Relaxed structures from a DFT study of the reaction O-H* + HfCl4 → O-HfCl3* + HCl (first ligand exchange) on hydroxylated α-Al2O3(0001), with 5.1 terminal OH and 5.1 bridging OH per nm²

They can include metastable forms, forms that only their symmetry keeps from distorting, and reference structures, such as a clean host or a free molecule. Many lattices were held, and may come from another functional. Learned potentials proposed many of the starting structures, and made any amorphous part.

A slab (56 Al, 4 Cl, 28 H, 1 Hf and 98 O atoms), relaxed in r2SCAN+rVV10 with the first 56 atoms held:
187
Lattice="12.5758 0 0 -6.2879 10.891 0 0 0 27.5" pbc="T T F"
H 12.078 0.426 6
H 7.579 1.984 6.002
H 3.086 3.545 6.004
H -1.402 5.098 6.001
H 6.686 6.653 6.001
H 2.189 8.203 6
H -2.3 9.76 6
O 7.993 1.371 6.608
O 3.509 2.935 6.607
O -0.982 4.489 6.608
O 7.103 6.043 6.608
O 2.608 7.594 6.608
O -1.886 9.149 6.608
O 6.199 10.703 6.608
H 1.772 1.181 8.071
H 9.855 2.739 8.071
H 5.36 4.297 8.069
H 0.868 5.855 8.068
H -3.622 7.409 8.069
H 4.464 8.963 8.069
H -0.028 10.52 8.068
Al 7.934 1.521 8.303
Al 3.443 3.078 8.303
Al -1.048 4.633 8.303
Al 7.036 6.189 8.303
Al 2.545 7.744 8.303
Al -1.947 9.3 8.302
Al 6.138 10.855 8.303
O 1.209 1.086 8.858
O 9.293 2.642 8.858
O 4.803 4.198 8.859
O 0.311 5.755 8.858
O -4.18 7.31 8.858
O 3.904 8.866 8.857
O -0.588 10.422 8.857
O 10.981 0.625 9.012
O 3.784 1.529 9.037
O 6.489 2.181 9.012
O -0.707 3.085 9.038
O 1.997 3.737 9.011
O 7.378 4.64 9.038
O -2.493 5.293 9.012
O 2.887 6.196 9.038
O 5.591 6.848 9.012
O -1.605 7.752 9.038
O 1.1 8.405 9.012
O 6.479 9.307 9.038
O -3.392 9.96 9.012
O 1.988 10.864 9.038
Al 5.336 1.127 9.858
Al 0.844 2.683 9.858
Al 8.929 4.239 9.858
Al 4.438 5.794 9.858
Al -0.054 7.351 9.858
Al -4.545 8.906 9.858
Al 3.539 10.462 9.858
Al 2.73 0.522 10.195
Al 10.815 2.078 10.201
Al 6.321 3.636 10.201
Al 1.833 5.188 10.202
Al -2.657 6.739 10.2
Al 5.425 8.3 10.203
Al 0.937 9.855 10.202
O 4.308 0.076 11.089
O 6.75 0.55 11.131
O -0.191 1.635 11.096
O 2.251 2.097 11.112
O 5.118 2.514 11.125
O 7.892 3.196 11.104
O 10.331 3.658 11.122
O 0.619 4.074 11.129
O 3.407 4.754 11.091
O 5.849 5.23 11.128
O 8.706 5.633 11.143
O -1.081 6.299 11.097
O 1.356 6.773 11.127
O 4.221 7.196 11.144
O 6.996 7.861 11.107
O -3.141 8.318 11.118
O -0.27 8.742 11.132
O 2.508 9.42 11.108
O 4.946 9.889 11.135
O -4.768 10.295 11.138
O 9.604 0.963 11.151
Al 3.576 3.117 11.943
Al -1.812 9.33 11.923
Al 12.56 0.009 11.954
Al 8.065 1.569 11.964
Al -0.912 4.667 11.954
Al 7.17 6.229 11.97
Al 2.677 7.78 11.965
Al 5.408 1.032 12.446
Al 0.912 2.595 12.45
Al 8.99 4.146 12.455
Al 4.498 5.701 12.464
Al 0.033 7.229 12.466
Al -4.486 8.806 12.452
Al 3.598 10.383 12.461
O 2.227 3.58 13.245
O 4.716 4.048 13.249
O 8.347 0.081 13.305
O 11.219 0.498 13.308
O 1.085 0.954 13.299
O 3.883 1.633 13.258
O 6.723 2.04 13.299
O 9.159 2.515 13.321
O -0.636 3.181 13.259
O 7.453 4.758 13.283
O -2.257 5.147 13.272
O 0.211 5.609 13.336
O 2.971 6.335 13.272
O 5.825 6.733 13.319
O 8.26 7.186 13.334
O -1.517 7.835 13.254
O 1.335 8.274 13.294
O 3.77 8.761 13.335
O 6.556 9.415 13.286
O -3.15 9.81 13.254
O -0.699 10.288 13.308
Al 2.671 0.528 14.155
Al 10.737 2.091 14.217
Al 6.243 3.65 14.202
Al -2.731 6.706 14.199
Al 5.325 8.325 14.192
Al 0.861 9.85 14.223
Al 1.815 5.15 14.318
Al 3.635 3.083 14.531
Al -0.829 4.564 14.541
Al -1.73 9.214 14.492
Al 8.117 1.478 14.572
Al 7.216 6.15 14.592
Al 2.744 7.691 14.567
Al -6.228 10.846 14.558
O 3.237 4.612 15.343
O -4.673 10.398 15.349
O 9.688 1.078 15.39
O 2.543 1.937 15.379
O 5.199 2.642 15.395
O -2.011 3.532 15.397
O 0.665 4.149 15.409
O 6.048 5.103 15.432
O 8.779 5.729 15.383
O 4.32 7.306 15.429
O -2.875 8.164 15.37
O -0.197 8.853 15.386
O 5.215 9.766 15.429
O -2.137 10.794 15.437
O 6.943 0.446 15.477
O 7.758 3.089 15.533
O -1.23 6.156 15.502
O 1.585 6.68 15.452
O 2.378 9.321 15.544
O -0.24 1.578 15.585
O 6.951 7.74 15.728
Al 5.408 1.051 16.035
Al 4.465 5.628 16.032
Al 9.125 4.183 16.11
Al 0.097 7.281 16.105
Al -4.27 8.891 16.063
Al 3.75 10.42 16.115
Al 1.235 2.706 16.201
H -2.732 10.697 16.199
H -0.835 1.449 16.341
H 7.157 3.04 16.293
H -1.727 6.05 16.333
H 6.177 7.728 16.314
H 1.828 9.224 16.338
H 2.638 4.359 17.58
O 4.708 0.98 17.698
O 1.962 3.62 17.688
O 4.062 5.347 17.703
O -0.339 7.155 17.75
O -3.504 9.327 17.677
O 9.005 4.27 17.807
H -2.812 8.656 17.831
O 3.607 10.507 17.81
Cl 1.101 0.927 18.098
H 4.856 1.79 18.211
H 9.46 3.7 18.426
H 2.222 3.132 18.488
H 4.374 5.762 18.505
H -0.188 7.759 18.477
H 4.143 10.056 18.46
Hf -3.074 10.875 19.167
Cl -1.173 9.61 19.797
Cl 3.571 2.129 20.192
Cl -4.408 9.973 20.847

A slab (56 Al, 4 Cl, 28 H, 1 Hf and 98 O atoms), relaxed in r2SCAN+rVV10 with the first 56 atoms held:
187
Lattice="12.5758 0 0 -6.2879 10.891 0 0 0 27.5" pbc="T T F"
H 12.078 0.426 6.001
H 7.579 1.984 6.002
H 3.086 3.545 6.004
H -1.402 5.098 6.001
H 6.686 6.653 6.001
H 2.189 8.203 6
H -2.3 9.76 6
O 7.993 1.37 6.608
O 3.509 2.935 6.608
O -0.982 4.489 6.608
O 7.103 6.042 6.608
O 2.608 7.594 6.608
O -1.886 9.149 6.608
O 6.199 10.703 6.608
H 1.772 1.181 8.071
H 9.855 2.739 8.071
H 5.36 4.297 8.069
H 0.868 5.855 8.068
H -3.622 7.409 8.068
H 4.464 8.963 8.068
H -0.028 10.52 8.068
Al 7.934 1.521 8.303
Al 3.443 3.078 8.302
Al -1.048 4.634 8.303
Al 7.036 6.189 8.303
Al 2.545 7.744 8.302
Al -1.947 9.3 8.302
Al 6.138 10.856 8.303
O 1.209 1.086 8.858
O 9.294 2.642 8.858
O 4.803 4.198 8.859
O 0.311 5.755 8.858
O -4.18 7.31 8.858
O 3.904 8.866 8.857
O -0.588 10.422 8.856
O 10.981 0.625 9.012
O 3.784 1.529 9.038
O 6.489 2.181 9.012
O -0.707 3.085 9.038
O 1.997 3.737 9.012
O 7.378 4.64 9.038
O -2.493 5.293 9.012
O 2.887 6.196 9.038
O 5.591 6.848 9.012
O -1.605 7.752 9.038
O 1.1 8.405 9.012
O 6.479 9.307 9.038
O -3.392 9.96 9.012
O 1.988 10.864 9.038
Al 5.336 1.127 9.858
Al 0.844 2.683 9.858
Al 8.929 4.239 9.858
Al 4.438 5.794 9.858
Al -0.054 7.351 9.858
Al -4.545 8.906 9.858
Al 3.54 10.462 9.858
Al 2.731 0.52 10.203
Al 10.817 2.076 10.201
Al 6.324 3.633 10.2
Al 1.833 5.188 10.2
Al -2.659 6.745 10.201
Al 5.427 8.299 10.201
Al 0.936 9.855 10.2
O 4.303 0.082 11.099
O 6.743 0.549 11.124
O 9.61 0.964 11.134
O -0.185 1.636 11.098
O 2.254 2.102 11.129
O 5.115 2.518 11.142
O 7.896 3.192 11.096
O 10.337 3.662 11.125
O 0.625 4.075 11.138
O 3.408 4.746 11.097
O 5.846 5.213 11.126
O 8.707 5.631 11.139
O -1.087 6.305 11.096
O 1.352 6.771 11.121
O 4.218 7.186 11.135
O 7 7.861 11.098
O -3.137 8.33 11.128
O -0.276 8.745 11.139
O 2.511 9.414 11.092
O 4.95 9.883 11.126
O -4.765 10.298 11.143
Al 8.071 1.559 11.943
Al 2.68 7.781 11.946
Al 12.56 0.004 11.96
Al 3.576 3.116 11.955
Al -0.914 4.673 11.953
Al 7.168 6.23 11.954
Al -1.814 9.34 11.956
Al 5.402 1.032 12.454
Al 0.912 2.587 12.457
Al 8.997 4.148 12.456
Al 4.508 5.696 12.459
Al 0.01 7.254 12.454
Al -4.479 8.812 12.462
Al 3.614 10.362 12.454
O 8.361 0.073 13.255
O 11.222 0.488 13.284
O 1.084 0.956 13.322
O 3.87 1.627 13.288
O 6.723 2.044 13.29
O 9.173 2.513 13.306
O -0.627 3.188 13.266
O 2.238 3.598 13.281
O 4.68 4.06 13.326
O 7.458 4.739 13.274
O -2.256 5.16 13.286
O 0.183 5.626 13.309
O 2.965 6.292 13.261
O 5.829 6.706 13.278
O 8.273 7.179 13.314
O -1.529 7.855 13.275
O 1.339 8.265 13.269
O 3.784 8.732 13.312
O 6.56 9.409 13.282
O -3.153 9.828 13.294
O -0.712 10.295 13.317
Al 2.649 0.519 14.222
Al 10.749 2.075 14.209
Al 6.255 3.63 14.225
Al 1.757 5.184 14.211
Al -2.737 6.744 14.223
Al 5.355 8.288 14.234
Al 0.87 9.837 14.196
Al 8.152 1.47 14.524
Al -0.85 4.588 14.546
Al 7.235 6.131 14.548
Al 2.749 7.683 14.536
Al 3.638 3.027 14.555
Al -1.75 9.247 14.554
Al 6.339 10.8 14.562
O 7.014 0.404 15.376
O 9.691 1.066 15.366
O 2.484 1.975 15.408
O 5.187 2.615 15.42
O -1.998 3.529 15.398
O 0.7 4.177 15.361
O 6.08 5.08 15.408
O 8.789 5.726 15.379
O 1.587 6.638 15.385
O 4.288 7.28 15.369
O -2.905 8.207 15.418
O -0.194 8.846 15.365
O 5.177 9.758 15.419
O -4.679 10.395 15.394
O -0.316 1.513 15.547
O 7.762 3.064 15.525
O 3.272 4.62 15.541
O 6.846 7.723 15.506
O 2.373 9.274 15.522
O -1.214 6.186 15.561
O -2.097 10.848 15.58
Al 5.564 1.044 16.043
Al 1.035 2.64 16.115
Al 9.128 4.174 16.11
Al 4.631 5.742 16.12
Al 0.154 7.302 16.112
Al -4.377 8.826 16.12
Al 3.714 10.402 16.104
H 11.694 1.43 16.334
H 7.24 2.982 16.342
H 2.729 4.533 16.345
H -1.783 6.102 16.347
H 1.843 9.156 16.331
H 6.385 7.614 16.361
H -2.667 10.794 16.379
O -4.775 8.57 17.749
O 5.95 0.974 17.782
O 0.897 2.814 17.8
O 8.96 4.19 17.798
O 4.455 5.848 17.801
O 0.127 7.501 17.798
O 3.444 10.545 17.78
H 6.83 0.578 17.895
H 1.311 2.229 18.435
H 9.449 3.655 18.423
H 0.539 6.918 18.436
Cl 3.13 0.454 18.479
H 4.885 5.291 18.453
H -4.424 8.975 18.539
H 3.744 9.944 18.462
Hf 5.066 1.107 19.786
Cl 5.582 3.372 19.86
Cl 0.587 10.655 20.375
Cl 3.854 0.901 21.763

A slab (56 Al, 4 Cl, 28 H, 1 Hf and 98 O atoms), relaxed in r2SCAN+rVV10 with the first 56 atoms held:
187
Lattice="12.5758 0 0 -6.2879 10.891 0 0 0 27.5" pbc="T T F"
H 12.078 0.426 6
H 7.579 1.984 6.002
H 3.086 3.545 6.004
H -1.402 5.098 6.001
H 6.686 6.653 6.001
H 2.189 8.203 6
H -2.3 9.76 6
O 7.993 1.371 6.608
O 3.509 2.935 6.607
O -0.982 4.489 6.608
O 7.103 6.043 6.608
O 2.608 7.594 6.608
O -1.886 9.149 6.608
O 6.199 10.703 6.608
H 1.772 1.181 8.071
H 9.855 2.739 8.071
H 5.36 4.297 8.069
H 0.868 5.855 8.068
H -3.622 7.409 8.069
H 4.464 8.963 8.069
H -0.028 10.52 8.068
Al 7.934 1.521 8.303
Al 3.443 3.078 8.303
Al -1.048 4.633 8.303
Al 7.036 6.189 8.303
Al 2.545 7.744 8.303
Al -1.947 9.3 8.302
Al 6.138 10.855 8.303
O 1.209 1.086 8.858
O 9.293 2.642 8.858
O 4.803 4.198 8.859
O 0.311 5.755 8.858
O -4.18 7.31 8.858
O 3.904 8.866 8.857
O -0.588 10.422 8.857
O 10.981 0.625 9.012
O 3.784 1.529 9.037
O 6.489 2.181 9.012
O -0.707 3.085 9.038
O 1.997 3.737 9.011
O 7.378 4.64 9.038
O -2.493 5.293 9.012
O 2.887 6.196 9.038
O 5.591 6.848 9.012
O -1.605 7.752 9.038
O 1.1 8.405 9.012
O 6.479 9.307 9.038
O -3.392 9.96 9.012
O 1.988 10.864 9.038
Al 5.336 1.127 9.858
Al 0.844 2.683 9.858
Al 8.929 4.239 9.858
Al 4.438 5.794 9.858
Al -0.054 7.351 9.858
Al -4.545 8.906 9.858
Al 3.539 10.462 9.858
Al 2.73 0.52 10.203
Al 10.816 2.076 10.202
Al 6.326 3.63 10.206
Al 1.833 5.188 10.194
Al -2.659 6.747 10.203
Al 5.426 8.3 10.201
Al 0.932 9.857 10.198
O 4.298 0.086 11.1
O 6.737 0.554 11.119
O 9.611 0.974 11.136
O -0.188 1.638 11.102
O 2.251 2.101 11.129
O 5.114 2.518 11.146
O 7.904 3.194 11.107
O 10.341 3.666 11.141
O 0.626 4.07 11.139
O 3.409 4.742 11.091
O 5.855 5.212 11.134
O -1.094 6.302 11.099
O 1.347 6.763 11.1
O 4.222 7.179 11.122
O 7.001 7.859 11.108
O -3.141 8.331 11.131
O -0.286 8.746 11.123
O 2.509 9.419 11.081
O 4.952 9.891 11.117
O -4.77 10.298 11.146
O 8.713 5.63 11.153
Al 2.672 7.779 11.93
Al 12.555 0.005 11.956
Al 8.066 1.551 11.951
Al 3.575 3.116 11.953
Al -0.905 4.674 11.956
Al 7.174 6.227 11.967
Al -1.809 9.347 11.954
Al 4.512 5.703 12.448
Al 0.003 7.264 12.443
Al 3.597 10.359 12.449
Al 5.404 1.029 12.468
Al 0.906 2.585 12.454
Al 9.007 4.147 12.469
Al -4.477 8.807 12.465
O 8.352 0.109 13.236
O 2.975 6.297 13.236
O 1.32 8.248 13.218
O 3.817 8.709 13.234
O 11.209 0.479 13.295
O 1.075 0.96 13.329
O 3.854 1.631 13.297
O 6.729 2.065 13.288
O -0.624 3.189 13.288
O 2.236 3.593 13.283
O 4.674 4.073 13.318
O 7.475 4.743 13.305
O -2.253 5.167 13.336
O 0.186 5.623 13.286
O 5.843 6.702 13.29
O 8.279 7.175 13.348
O -1.538 7.856 13.266
O 6.554 9.404 13.29
O -3.165 9.831 13.293
O -0.71 10.296 13.313
O 9.186 2.534 13.36
Al 2.639 0.516 14.229
Al 10.752 2.059 14.238
Al 6.238 3.638 14.211
Al 1.772 5.205 14.16
Al 5.335 8.29 14.197
Al -2.714 6.764 14.254
Al 0.905 9.824 14.265
Al 8.132 1.462 14.54
Al -0.824 4.634 14.549
Al 2.743 7.727 14.51
Al -1.757 9.264 14.532
Al 3.634 3.029 14.558
Al 7.249 6.139 14.574
Al 6.306 10.781 14.56
O 0.725 4.198 15.35
O 1.625 6.609 15.347
O 2.315 9.259 15.294
O 6.972 0.445 15.399
O 9.665 1.039 15.421
O 5.19 2.633 15.385
O -1.922 3.536 15.45
O 6.092 5.086 15.427
O 4.301 7.286 15.353
O -2.911 8.21 15.407
O -0.252 8.88 15.366
O 5.133 9.754 15.445
O -4.712 10.407 15.391
O -0.34 1.482 15.541
O 2.47 1.993 15.461
O 3.283 4.626 15.529
O 8.808 5.723 15.457
O 7.783 3.066 15.592
O -1.095 6.256 15.61
O 6.872 7.737 15.578
O -2.143 10.863 15.556
Al 0.972 2.639 16.032
Al 3.533 10.261 15.986
Al 5.523 1.072 16.1
Al 9.168 4.141 16.079
Al 4.622 5.747 16.099
Al 0.343 7.461 16.132
Al -4.352 8.863 16.123
H 11.703 1.292 16.348
H 7.186 2.925 16.346
H 2.656 4.604 16.27
H 6.268 7.669 16.337
H -1.6 6.097 16.426
H -2.686 10.746 16.355
O 2.942 9.703 17.649
O 0.929 8.029 17.697
H 2.145 9.042 17.67
O 5.468 1.249 17.8
O 0.605 2.887 17.755
O 9.461 3.879 17.809
O 4.501 5.87 17.798
O -4.375 9.037 17.818
H 5.826 0.597 18.403
Cl 10.977 1.008 18.394
H 1.169 2.475 18.425
H 4.791 5.201 18.418
H 1.085 7.382 18.391
H -3.945 8.456 18.444
H 8.819 4.068 18.506
H 3.198 10.024 18.52
Cl -0.817 5.692 18.646
Hf -1.247 3.349 19.006
Cl 0.368 3.029 20.699
Cl 9.661 3.44 20.692

A slab (56 Al, 28 H and 98 O atoms), relaxed in r2SCAN+rVV10 with the first 56 atoms held:
182
Lattice="12.5758 0 0 -6.2879 10.891 0 0 0 27.5" pbc="T T F"
H 12.078 0.426 6.001
H 7.579 1.984 6.002
H 3.086 3.545 6.004
H -1.402 5.098 6.001
H 6.686 6.653 6.001
H 2.189 8.203 6
H -2.3 9.76 6
O 7.993 1.37 6.608
O 3.509 2.935 6.608
O -0.982 4.489 6.608
O 7.103 6.042 6.608
O 2.608 7.594 6.608
O -1.886 9.149 6.608
O 6.199 10.703 6.608
H 1.772 1.181 8.071
H 9.855 2.739 8.071
H 5.36 4.297 8.069
H 0.868 5.855 8.068
H -3.622 7.409 8.068
H 4.464 8.963 8.068
H -0.028 10.52 8.068
Al 7.934 1.521 8.303
Al 3.443 3.078 8.302
Al -1.048 4.634 8.303
Al 7.036 6.189 8.303
Al 2.545 7.744 8.302
Al -1.947 9.3 8.302
Al 6.138 10.856 8.303
O 1.209 1.086 8.858
O 9.294 2.642 8.858
O 4.803 4.198 8.859
O 0.311 5.755 8.858
O -4.18 7.31 8.858
O 3.904 8.866 8.857
O -0.588 10.422 8.856
O 10.981 0.625 9.012
O 3.784 1.529 9.038
O 6.489 2.181 9.012
O -0.707 3.085 9.038
O 1.997 3.737 9.012
O 7.378 4.64 9.038
O -2.493 5.293 9.012
O 2.887 6.196 9.038
O 5.591 6.848 9.012
O -1.605 7.752 9.038
O 1.1 8.405 9.012
O 6.479 9.307 9.038
O -3.392 9.96 9.012
O 1.988 10.864 9.038
Al 5.336 1.127 9.858
Al 0.844 2.683 9.858
Al 8.929 4.239 9.858
Al 4.438 5.794 9.858
Al -0.054 7.351 9.858
Al -4.545 8.906 9.858
Al 3.54 10.462 9.858
Al 2.731 0.521 10.2
Al 10.814 2.079 10.204
Al 6.327 3.629 10.204
Al 1.833 5.186 10.196
Al -2.656 6.744 10.203
Al 5.422 8.302 10.197
Al 0.934 9.857 10.199
O 4.303 0.08 11.097
O 6.742 0.55 11.124
O 9.608 0.972 11.135
O -0.192 1.643 11.102
O 2.249 2.099 11.122
O 5.118 2.518 11.137
O 7.903 3.196 11.107
O 10.34 3.67 11.145
O 0.624 4.074 11.146
O 3.411 4.74 11.089
O 5.853 5.213 11.129
O -1.089 6.3 11.109
O 1.348 6.761 11.11
O 4.22 7.179 11.122
O 6.996 7.864 11.098
O -3.139 8.33 11.13
O -0.282 8.742 11.128
O 2.506 9.418 11.086
O 4.95 9.894 11.117
O -4.771 10.3 11.144
O 8.711 5.634 11.153
Al 3.579 3.107 11.941
Al 2.675 7.778 11.933
Al 12.549 0.013 11.958
Al 8.07 1.556 11.96
Al -0.906 4.669 11.983
Al 7.164 6.232 11.954
Al -1.806 9.346 11.95
Al 4.509 5.694 12.449
Al 0.012 7.251 12.447
Al -4.491 8.83 12.445
Al 5.419 1.022 12.467
Al 0.903 2.588 12.459
Al 9.002 4.146 12.471
Al 3.599 10.366 12.453
O 2.975 6.29 13.244
O 1.316 8.24 13.242
O 3.812 8.71 13.233
O 8.359 0.105 13.252
O 11.207 0.492 13.294
O 1.07 0.956 13.316
O 3.868 1.62 13.266
O 6.732 2.056 13.285
O 9.183 2.527 13.344
O -0.626 3.202 13.298
O 2.244 3.589 13.268
O 4.689 4.067 13.317
O 7.468 4.751 13.301
O -2.248 5.183 13.331
O 0.186 5.626 13.335
O 5.833 6.704 13.288
O 8.246 7.198 13.309
O -1.527 7.851 13.275
O 6.548 9.415 13.28
O -3.159 9.823 13.287
O -0.698 10.283 13.327
Al -2.775 6.777 14.148
Al 2.64 0.515 14.206
Al 10.746 2.081 14.244
Al 6.256 3.626 14.229
Al 1.783 5.169 14.18
Al 5.335 8.306 14.19
Al 0.923 9.832 14.281
Al 3.65 3.008 14.531
Al 2.757 7.725 14.505
Al -1.747 9.262 14.538
Al 8.149 1.469 14.555
Al -0.82 4.619 14.617
Al 7.226 6.146 14.563
Al 6.299 10.798 14.564
O 2.313 9.24 15.322
O 6.983 0.446 15.41
O 9.687 1.043 15.434
O 2.494 1.959 15.389
O 5.192 2.624 15.381
O -1.985 3.552 15.445
O 0.74 4.156 15.381
O 8.819 5.77 15.387
O 1.665 6.585 15.37
O 4.31 7.289 15.352
O -2.894 8.183 15.393
O -0.25 8.884 15.425
O 5.134 9.757 15.431
O -4.708 10.399 15.376
O -0.328 1.512 15.548
O 7.778 3.082 15.541
O 3.285 4.593 15.509
O 6.088 5.097 15.451
O 6.872 7.748 15.561
O -2.129 10.849 15.551
O -0.997 6.214 15.822
Al 3.533 10.255 16.029
Al 5.529 1.071 16.104
Al 1.051 2.603 16.109
Al 9.131 4.208 16.117
Al 4.594 5.739 16.087
Al 0.362 7.432 16.074
Al -4.341 8.856 16.098
H 11.643 1.4 16.301
H 2.7 4.511 16.282
H 6.241 7.706 16.3
H -2.685 10.757 16.344
H 7.258 2.945 16.351
H -1.797 6.333 16.356
H 1.811 8.76 17.641
O 1.208 7.926 17.692
O 3.052 9.895 17.686
O 5.421 1.182 17.809
O 1.032 2.68 17.815
O 9.034 4.165 17.823
O 4.287 5.866 17.776
O -4.354 9.018 17.801
H 1.832 7.241 17.988
H 1.517 2.046 18.344
H 8.468 4.741 18.335
H 5.974 0.657 18.388
H 4.508 5.172 18.398
H -3.904 8.431 18.406
H 3.465 10.191 18.497

A slab (56 Al, 3 Cl, 27 H, 1 Hf and 98 O atoms), relaxed in r2SCAN+rVV10 with the first 56 atoms held:
185
Lattice="12.5758 0 0 -6.2879 10.891 0 0 0 27.5" pbc="T T F"
H 12.078 0.426 6
H 7.579 1.984 6.002
H 3.086 3.545 6.004
H -1.402 5.098 6.001
H 6.686 6.653 6.001
H 2.189 8.203 6
H -2.3 9.76 6
O 7.993 1.371 6.608
O 3.509 2.935 6.607
O -0.982 4.489 6.608
O 7.103 6.043 6.608
O 2.608 7.594 6.608
O -1.886 9.149 6.608
O 6.199 10.703 6.608
H 1.772 1.181 8.071
H 9.855 2.739 8.071
H 5.36 4.297 8.069
H 0.868 5.855 8.068
H -3.622 7.409 8.069
H 4.464 8.963 8.069
H -0.028 10.52 8.068
Al 7.934 1.521 8.303
Al 3.443 3.078 8.303
Al -1.048 4.633 8.303
Al 7.036 6.189 8.303
Al 2.545 7.744 8.303
Al -1.947 9.3 8.302
Al 6.138 10.855 8.303
O 1.209 1.086 8.858
O 9.293 2.642 8.858
O 4.803 4.198 8.859
O 0.311 5.755 8.858
O -4.18 7.31 8.858
O 3.904 8.866 8.857
O -0.588 10.422 8.857
O 10.981 0.625 9.012
O 3.784 1.529 9.037
O 6.489 2.181 9.012
O -0.707 3.085 9.038
O 1.997 3.737 9.011
O 7.378 4.64 9.038
O -2.493 5.293 9.012
O 2.887 6.196 9.038
O 5.591 6.848 9.012
O -1.605 7.752 9.038
O 1.1 8.405 9.012
O 6.479 9.307 9.038
O -3.392 9.96 9.012
O 1.988 10.864 9.038
Al 5.336 1.127 9.858
Al 0.844 2.683 9.858
Al 8.929 4.239 9.858
Al 4.438 5.794 9.858
Al -0.054 7.351 9.858
Al -4.545 8.906 9.858
Al 3.539 10.462 9.858
Al 2.732 0.523 10.206
Al 10.817 2.077 10.201
Al 6.319 3.633 10.201
Al 1.835 5.189 10.202
Al -2.658 6.742 10.196
Al 5.424 8.3 10.199
Al 0.934 9.854 10.2
O 4.299 0.077 11.115
O 6.74 0.544 11.127
O 9.609 0.963 11.143
O -0.182 1.635 11.103
O 2.257 2.101 11.137
O 5.109 2.506 11.141
O 7.894 3.188 11.095
O 10.335 3.658 11.116
O 0.631 4.073 11.134
O 3.4 4.749 11.096
O 5.843 5.222 11.118
O 8.704 5.634 11.131
O -1.085 6.305 11.091
O 1.351 6.779 11.115
O 4.22 7.194 11.131
O 6.995 7.867 11.103
O -3.14 8.324 11.126
O -0.274 8.747 11.135
O 2.511 9.42 11.093
O 4.958 9.888 11.135
O -4.769 10.296 11.148
Al -0.905 4.674 11.937
Al 2.68 7.783 11.942
Al 12.563 0.011 11.961
Al 8.062 1.557 11.953
Al 3.578 3.125 11.979
Al 7.164 6.224 11.95
Al -1.809 9.322 11.96
Al 8.994 4.139 12.444
Al -4.488 8.802 12.447
Al 5.39 1.032 12.455
Al 0.92 2.593 12.469
Al 4.496 5.704 12.462
Al 0.026 7.242 12.461
Al 3.608 10.381 12.453
O -0.63 3.193 13.249
O 7.454 4.741 13.249
O -2.259 5.158 13.246
O 2.956 6.327 13.241
O 8.356 0.081 13.279
O 11.231 0.5 13.291
O 1.111 0.951 13.344
O 3.856 1.638 13.321
O 6.719 2.033 13.288
O 9.167 2.51 13.31
O 2.224 3.562 13.322
O 4.686 4.047 13.253
O 0.208 5.625 13.316
O 5.83 6.728 13.287
O 8.258 7.179 13.316
O -1.514 7.866 13.268
O 1.329 8.284 13.278
O 3.784 8.764 13.302
O 6.591 9.416 13.341
O -3.174 9.806 13.287
O -0.708 10.295 13.338
Al 2.7 0.491 14.193
Al 10.75 2.099 14.215
Al 6.223 3.634 14.172
Al -2.734 6.72 14.17
Al 5.329 8.316 14.226
Al 0.87 9.838 14.223
Al 1.84 5.18 14.329
Al 8.143 1.474 14.548
Al -0.843 4.59 14.5
Al 7.211 6.116 14.545
Al 2.745 7.707 14.518
Al 3.601 3.1 14.618
Al -1.76 9.267 14.573
Al -6.244 10.87 14.571
O 4.282 7.312 15.339
O 6.997 0.415 15.432
O 9.696 1.079 15.392
O 5.185 2.611 15.374
O -2.023 3.562 15.364
O 0.668 4.233 15.386
O 3.266 4.651 15.429
O 6.05 5.057 15.359
O 8.77 5.726 15.362
O 1.592 6.704 15.409
O -2.906 8.148 15.357
O -0.216 8.844 15.449
O 5.205 9.791 15.431
O -0.301 1.63 15.504
O 7.755 3.065 15.522
O -1.265 6.18 15.463
O 2.37 9.317 15.49
O -4.688 10.438 15.497
O -2.236 10.836 15.508
O 2.431 1.922 15.59
O 6.863 7.675 15.675
Al 5.45 0.985 15.905
Al 4.536 5.7 16.039
Al -4.347 8.779 16.01
Al 9.105 4.179 16.089
Al 0.1 7.234 16.079
Al 3.728 10.408 16.115
H 11.713 1.452 16.277
Al 1 2.841 16.348
H 7.132 3.013 16.265
H -1.813 6.079 16.261
H 1.869 9.191 16.312
H 6.272 7.445 16.43
Hf 2.802 0.525 17.317
O 4.89 0.897 17.579
O -3.922 9.344 17.616
O -0.19 3.643 17.716
H -0.128 4.628 17.715
O 4.919 6.189 17.659
O -0.169 6.709 17.715
O 8.999 4.271 17.794
O 3.424 10.344 17.795
Cl 0.416 0.803 18.096
Cl 2.646 3.04 18.104
H 5.307 5.583 18.292
H 9.435 3.632 18.359
H 4.001 9.892 18.409
H 5.158 1.201 18.45
H 0.229 7.09 18.498
H -3.682 8.985 18.476
H 0.017 3.334 18.61
Cl 3.22 0.16 19.742
